Relaxed point defects in Sr2MnFeO6 (P63/mmc)

Each is one defect in a periodic cell, named by the atoms that it adds and removes. Nearby atoms may have rearranged, and its site needn't be the most stable one. Unless it was free, the lattice is the bulk crystal's, which may come from another functional.

One O vacancy (Fe12Mn12O71Sr24, net moment 1.4 μB), relaxed in r2SCAN+U:
119
Lattice="-8.1811 -4.7234 0 8.1811 -4.7234 0 0 0 17.9415" pbc="T T T"
O -1.364 -7.085 0
O -4.155 -6.92 0.037
Sr -2.623 -4.723 0
O 0.075 -4.723 0
Sr 2.727 -4.723 0
O 5.379 -4.723 0
Sr 8.077 -4.723 0
O -1.364 -2.362 0
O 1.428 -2.196 0.037
Fe 0.012 -3.144 1.113
Fe 5.442 -3.144 1.113
Fe 2.727 -7.808 1.16
O -6.767 -4.088 2.086
O -4.141 -4.088 2.086
O -1.393 -3.982 2.201
O 6.847 -3.982 2.201
O 1.369 -3.949 2.225
O 4.085 -3.949 2.225
O -2.692 -6.356 2.27
Sr -0.021 -6.293 2.349
O 2.727 -6.296 2.271
Sr -2.706 -1.569 2.349
O -0.035 -1.632 2.27
Sr 2.727 -1.64 2.434
Mn -2.741 -4.743 3.223
Mn 0.014 -0.019 3.223
Mn 2.727 -4.718 3.27
O 0.044 -7.997 4.438
O -2.771 -3.274 4.438
Sr -2.713 -7.878 4.502
O -6.914 -5.451 4.495
O -3.994 -5.451 4.495
O -1.487 -5.433 4.48
O 1.47 -5.439 4.512
O 3.984 -5.439 4.512
O 6.941 -5.433 4.48
O 2.727 -3.266 4.509
Sr -0.014 -3.155 4.502
Sr -5.454 -3.149 4.536
Mn -8.167 -4.715 5.727
Mn -2.741 -4.715 5.727
Mn 2.727 -4.715 5.754
Sr -5.454 -6.296 6.646
O -1.36 -8.63 6.729
O 1.369 -8.642 6.746
Sr -0.003 -6.288 6.656
Sr 5.457 -6.288 6.656
O -4.097 -3.919 6.746
O -1.367 -3.907 6.729
O -2.723 -6.278 6.757
O 2.727 -6.29 6.768
O 1.358 -3.927 6.767
O 4.096 -3.927 6.767
O -0.004 -1.555 6.757
Fe -2.722 -7.866 7.87
Fe 2.727 -7.867 7.88
Fe -0.005 -3.143 7.87
O -4.087 -7.083 8.971
O -1.364 -7.085 8.971
O 1.36 -7.087 8.97
Sr -8.179 -4.723 8.971
O -5.454 -4.723 8.971
Sr -2.729 -4.723 8.971
O -0.02 -4.723 8.971
Sr 2.727 -4.723 8.971
O 5.474 -4.723 8.971
O -4.087 -2.363 8.97
O -1.364 -2.362 8.971
O 1.36 -2.36 8.971
Fe -0.005 -6.304 10.071
Fe -2.722 -1.58 10.071
Fe 2.727 -1.579 10.062
O -0.004 -7.892 11.185
O -4.097 -5.528 11.195
O -1.367 -5.54 11.213
O 1.358 -5.519 11.175
O 4.096 -5.519 11.175
O -2.723 -3.168 11.185
O 2.727 -3.157 11.173
O -1.36 -0.816 11.213
O 1.369 -0.805 11.195
Sr -5.454 -3.15 11.295
Sr -0.003 -3.159 11.286
Sr 5.457 -3.159 11.286
Mn -2.741 -4.732 12.215
Mn 2.727 -4.731 12.187
Mn 0.014 -0.009 12.215
Sr -0.014 -6.292 13.44
O 2.727 -6.181 13.432
O -6.914 -3.996 13.447
O -3.994 -3.996 13.447
O 1.47 -4.008 13.43
O 3.984 -4.008 13.43
Sr -2.713 -1.569 13.44
Sr 2.727 -1.574 13.406
O -2.771 -6.173 13.504
O -1.487 -4.014 13.462
O 6.941 -4.014 13.462
O 0.044 -1.449 13.504
Mn 0.014 -9.427 14.719
Mn -2.741 -4.704 14.719
Mn 2.727 -4.729 14.672
Sr 2.727 -7.807 15.508
Sr -2.706 -7.877 15.592
Sr -0.021 -3.154 15.592
O -0.035 -7.814 15.672
O -1.393 -5.464 15.74
O 1.369 -5.498 15.717
O 4.085 -5.498 15.717
O 6.847 -5.464 15.74
O 2.727 -3.151 15.671
O -2.692 -3.091 15.672
O -6.767 -5.358 15.856
O -4.141 -5.358 15.856
Fe 0.012 -6.303 16.828
Fe 5.442 -6.303 16.828
Fe 2.727 -1.639 16.782
O 1.428 -7.25 17.904
O -4.155 -2.527 17.904
